Relaxed crystal structures

Cu24Al7Pb (Imm2), relaxed in r2SCAN:
{"group": "Imm2", "cell": {"a": 8.443, "b": 10.406, "c": 9.05}, "sites": [["Cu", "4c", 0.2405, 0, 0], ["Cu", "4c", 0.2501, 0, 0.4928], ["Cu", "4d", 0, 0.1241, 0.5736], ["Cu", "4d", 0, 0.1261, 0.0761], ["Cu", "4d", 0, 0.2408, 0.3242], ["Cu", "4d", 0, 0.2488, 0.8269], ["Cu", "4d", 0, 0.3693, 0.5867], ["Cu", "4d", 0, 0.3703, 0.0681], ["Cu", "8e", 0.2407, 0.1295, 0.7372], ["Cu", "8e", 0.2497, 0.376, 0.7426], ["Al", "2a", 0, 0, 0.3237], ["Al", "2a", 0, 0, 0.8251], ["Al", "2b", 0, 0.5, 0.8274], ["Al", "8e", 0.2496, 0.2503, 0.4911], ["Pb", "2b", 0, 0.5, 0.3266]]}

PtCu24Al7 (Imm2), relaxed in r2SCAN:
{"group": "Imm2", "cell": {"a": 8.414, "b": 10.339, "c": 8.909}, "sites": [["Pt", "2a", 0, 0, 0], ["Cu", "4c", 0.2514, 0, 0.3329], ["Cu", "4c", 0.2537, 0, 0.8322], ["Cu", "4d", 0, 0.1254, 0.2525], ["Cu", "4d", 0, 0.1263, 0.7482], ["Cu", "4d", 0, 0.2495, 0.5023], ["Cu", "4d", 0, 0.253, 0.0028], ["Cu", "4d", 0, 0.3741, 0.2518], ["Cu", "4d", 0, 0.3746, 0.7509], ["Cu", "8e", 0.2476, 0.3743, 0.5856], ["Cu", "8e", 0.2497, 0.1244, 0.5839], ["Al", "2a", 0, 0, 0.5007], ["Al", "2b", 0, 0.5, 0.0034], ["Al", "2b", 0, 0.5, 0.5018], ["Al", "8e", 0.2497, 0.2491, 0.8344]]}

MgCu24Al7 (Imm2), relaxed in r2SCAN:
{"group": "Imm2", "cell": {"a": 8.409, "b": 10.332, "c": 8.948}, "sites": [["Mg", "2a", 0, 0, 0], ["Cu", "4c", 0.2484, 0, 0.331], ["Cu", "4c", 0.2536, 0, 0.8294], ["Cu", "4d", 0, 0.1274, 0.7457], ["Cu", "4d", 0, 0.1279, 0.2537], ["Cu", "4d", 0, 0.2505, 0.5007], ["Cu", "4d", 0, 0.2528, 0.0023], ["Cu", "4d", 0, 0.3743, 0.2486], ["Cu", "4d", 0, 0.3754, 0.751], ["Cu", "8e", 0.2459, 0.3731, 0.5866], ["Cu", "8e", 0.2497, 0.1241, 0.5828], ["Al", "2a", 0, 0, 0.5002], ["Al", "2b", 0, 0.5, 0], ["Al", "2b", 0, 0.5, 0.4995], ["Al", "8e", 0.2484, 0.248, 0.835]]}

Cu24Al7Si (Imm2), relaxed in r2SCAN:
{"group": "Imm2", "cell": {"a": 8.35, "b": 10.261, "c": 8.953}, "sites": [["Cu", "4c", 0.2496, 0, 0], ["Cu", "4c", 0.2525, 0, 0.499], ["Cu", "4d", 0, 0.1251, 0.5847], ["Cu", "4d", 0, 0.1258, 0.086], ["Cu", "4d", 0, 0.25, 0.3335], ["Cu", "4d", 0, 0.2514, 0.8344], ["Cu", "4d", 0, 0.3755, 0.0828], ["Cu", "4d", 0, 0.376, 0.5881], ["Cu", "8e", 0.2474, 0.3767, 0.7513], ["Cu", "8e", 0.2499, 0.1247, 0.7484], ["Al", "2a", 0, 0, 0.3348], ["Al", "2a", 0, 0, 0.8351], ["Al", "2b", 0, 0.5, 0.3354], ["Al", "8e", 0.2486, 0.2519, 0.5011], ["Si", "2b", 0, 0.5, 0.8348]]}

Cu24Al7Pb (Imm2), relaxed in LDA:
{"group": "Imm2", "cell": {"a": 8.321, "b": 10.23, "c": 8.928}, "sites": [["Cu", "4c", 0.2408, 0, 0], ["Cu", "4c", 0.2503, 0, 0.4927], ["Cu", "4d", 0, 0.1242, 0.5735], ["Cu", "4d", 0, 0.1261, 0.076], ["Cu", "4d", 0, 0.241, 0.3231], ["Cu", "4d", 0, 0.2487, 0.8261], ["Cu", "4d", 0, 0.3695, 0.5865], ["Cu", "4d", 0, 0.3703, 0.0682], ["Cu", "8e", 0.2411, 0.1292, 0.7361], ["Cu", "8e", 0.2498, 0.3761, 0.7419], ["Al", "2a", 0, 0, 0.3242], ["Al", "2a", 0, 0, 0.8254], ["Al", "2b", 0, 0.5, 0.8274], ["Al", "8e", 0.2496, 0.2504, 0.4898], ["Pb", "2b", 0, 0.5, 0.3268]]}

LiCu24Al7 (Imm2), relaxed in r2SCAN:
{"group": "Imm2", "cell": {"a": 8.372, "b": 10.273, "c": 8.928}, "sites": [["Li", "2a", 0, 0, 0], ["Cu", "4c", 0.2483, 0, 0.3319], ["Cu", "4c", 0.2498, 0, 0.8328], ["Cu", "4d", 0, 0.1256, 0.2509], ["Cu", "4d", 0, 0.1258, 0.7499], ["Cu", "4d", 0, 0.2494, 0.002], ["Cu", "4d", 0, 0.2503, 0.5017], ["Cu", "4d", 0, 0.3742, 0.2483], ["Cu", "4d", 0, 0.3752, 0.7501], ["Cu", "8e", 0.2497, 0.1244, 0.5842], ["Cu", "8e", 0.2496, 0.3749, 0.586], ["Al", "2a", 0, 0, 0.5014], ["Al", "2b", 0, 0.5, 0.4986], ["Al", "2b", 0, 0.5, 0.9995], ["Al", "8e", 0.2489, 0.2484, 0.8355]]}

PdCu24Al7 (Imm2), relaxed in r2SCAN:
{"group": "Imm2", "cell": {"a": 8.408, "b": 10.325, "c": 8.914}, "sites": [["Pd", "2a", 0, 0, 0], ["Cu", "4c", 0.2505, 0, 0.3326], ["Cu", "4c", 0.2535, 0, 0.832], ["Cu", "4d", 0, 0.1256, 0.2528], ["Cu", "4d", 0, 0.1265, 0.7482], ["Cu", "4d", 0, 0.2498, 0.5023], ["Cu", "4d", 0, 0.2527, 0.003], ["Cu", "4d", 0, 0.374, 0.2512], ["Cu", "4d", 0, 0.3749, 0.7512], ["Cu", "8e", 0.2477, 0.3742, 0.5862], ["Cu", "8e", 0.2497, 0.1244, 0.584], ["Al", "2a", 0, 0, 0.501], ["Al", "2b", 0, 0.5, 0.0028], ["Al", "2b", 0, 0.5, 0.5013], ["Al", "8e", 0.2492, 0.2486, 0.835]]}

Cu24Al7Bi (Imm2), relaxed in r2SCAN:
{"group": "Imm2", "cell": {"a": 8.45, "b": 10.428, "c": 9.075}, "sites": [["Cu", "4c", 0.2393, 0, 0], ["Cu", "4c", 0.2504, 0, 0.4919], ["Cu", "4d", 0, 0.1239, 0.5719], ["Cu", "4d", 0, 0.126, 0.0752], ["Cu", "4d", 0, 0.2394, 0.3227], ["Cu", "4d", 0, 0.2486, 0.8266], ["Cu", "4d", 0, 0.3694, 0.0665], ["Cu", "4d", 0, 0.3686, 0.5875], ["Cu", "8e", 0.2393, 0.1303, 0.7355], ["Cu", "8e", 0.2496, 0.3763, 0.7418], ["Al", "2a", 0, 0, 0.3225], ["Al", "2a", 0, 0, 0.8239], ["Al", "2b", 0, 0.5, 0.8273], ["Al", "8e", 0.2497, 0.2501, 0.4901], ["Bi", "2b", 0, 0.5, 0.3258]]}

Cu24Al7Ge (Imm2), relaxed in r2SCAN:
{"group": "Imm2", "cell": {"a": 8.368, "b": 10.291, "c": 8.98}, "sites": [["Cu", "4c", 0.2495, 0, 0], ["Cu", "4c", 0.2498, 0, 0.4993], ["Cu", "4d", 0, 0.1253, 0.0838], ["Cu", "4d", 0, 0.1255, 0.5841], ["Cu", "4d", 0, 0.2487, 0.3331], ["Cu", "4d", 0, 0.2497, 0.8329], ["Cu", "4d", 0, 0.3744, 0.0842], ["Cu", "4d", 0, 0.3741, 0.5853], ["Cu", "8e", 0.2499, 0.1245, 0.2479], ["Cu", "8e", 0.2495, 0.1247, 0.7489], ["Al", "2a", 0, 0, 0.3335], ["Al", "2a", 0, 0, 0.8335], ["Al", "2b", 0, 0.5, 0.8349], ["Al", "8e", 0.249, 0.2514, 0.9998], ["Ge", "2b", 0, 0.5, 0.3337]]}
